Relaxed structures: V9Mo2

In V9Mo2, a fraction x of the Mo atoms was replaced by W. Every composition used one cell of 11 atoms with 2 of these sites, and the atoms and the lattice relaxed.

V9Mo2 (C2/m), relaxed in PBEsol (GPAW):
{"group": "C2/m", "cell": {"a": 12.361, "b": 4.265, "c": 6.465, "beta": 119.92}, "sites": [["Mo", "4i", 0.2261, 0.5, 0.6398], ["V", "2a", 0, 0, 0], ["V", "4i", 0.0472, 0.5, 0.7312], ["V", "4i", 0.0887, 0, 0.4523], ["V", "4i", 0.1353, 0.5, 0.1824], ["V", "4i", 0.18, 0, 0.9142]]}

V9Mo2 (C2/m), relaxed in vdW-DF3-opt2 (Quantum ESPRESSO):
{"group": "C2/m", "cell": {"a": 12.393, "b": 4.279, "c": 6.467, "beta": 119.88}, "sites": [["Mo", "4i", 0.2261, 0.5, 0.6401], ["V", "2a", 0, 0, 0], ["V", "4i", 0.0471, 0.5, 0.7314], ["V", "4i", 0.0883, 0, 0.4519], ["V", "4i", 0.135, 0.5, 0.1818], ["V", "4i", 0.1798, 0, 0.9141]]}

V9MoW (Cm), relaxed in PBEsol (GPAW):
{"group": "Cm", "cell": {"a": 12.39, "b": 4.262, "c": 6.492, "beta": 120.12}, "sites": [["Mo", "2a", 0.2734, 0, 0.3603], ["V", "2a", 0.0471, 0.5, 0.7327], ["V", "2a", 0.088, 0, 0.4514], ["V", "2a", 0.135, 0.5, 0.1799], ["V", "2a", 0.1807, 0, 0.9135], ["V", "2a", 0.3206, 0.5, 0.0891], ["V", "2a", 0.3652, 0, 0.8184], ["V", "2a", 0.4111, 0.5, 0.5466], ["V", "2a", 0.4541, 0, 0.271], ["V", "2a", 0.4987, 0.5, 0.9974], ["W", "2a", 0.2261, 0.5, 0.6396]]}

V9MoW (Cm), relaxed in vdW-DF3-opt2 (Quantum ESPRESSO):
{"group": "Cm", "cell": {"a": 12.422, "b": 4.276, "c": 6.492, "beta": 120.1}, "sites": [["Mo", "2a", 0.2735, 0, 0.36], ["V", "2a", 0.047, 0.5, 0.7331], ["V", "2a", 0.0877, 0, 0.4511], ["V", "2a", 0.1347, 0.5, 0.1794], ["V", "2a", 0.1805, 0, 0.9136], ["V", "2a", 0.3208, 0.5, 0.0892], ["V", "2a", 0.3654, 0, 0.8187], ["V", "2a", 0.4115, 0.5, 0.547], ["V", "2a", 0.4541, 0, 0.2707], ["V", "2a", 0.4988, 0.5, 0.9974], ["W", "2a", 0.226, 0.5, 0.6399]]}

V9W2 (C2/m), relaxed in PBEsol (GPAW):
{"group": "C2/m", "cell": {"a": 12.392, "b": 4.26, "c": 6.521, "beta": 120.21}, "sites": [["V", "2a", 0, 0, 0], ["V", "4i", 0.0459, 0.5, 0.7304], ["V", "4i", 0.0882, 0, 0.4523], ["V", "4i", 0.1345, 0.5, 0.1788], ["V", "4i", 0.1803, 0, 0.9102], ["W", "4i", 0.2266, 0.5, 0.6392]]}

V9W2 (C2/m), relaxed in vdW-DF3-opt2 (Quantum ESPRESSO):
{"group": "C2/m", "cell": {"a": 12.438, "b": 4.272, "c": 6.522, "beta": 120.26}, "sites": [["V", "2a", 0, 0, 0], ["V", "4i", 0.0459, 0.5, 0.7309], ["V", "4i", 0.0878, 0, 0.4521], ["V", "4i", 0.1343, 0.5, 0.1786], ["V", "4i", 0.18, 0, 0.9101], ["W", "4i", 0.2265, 0.5, 0.6396]]}
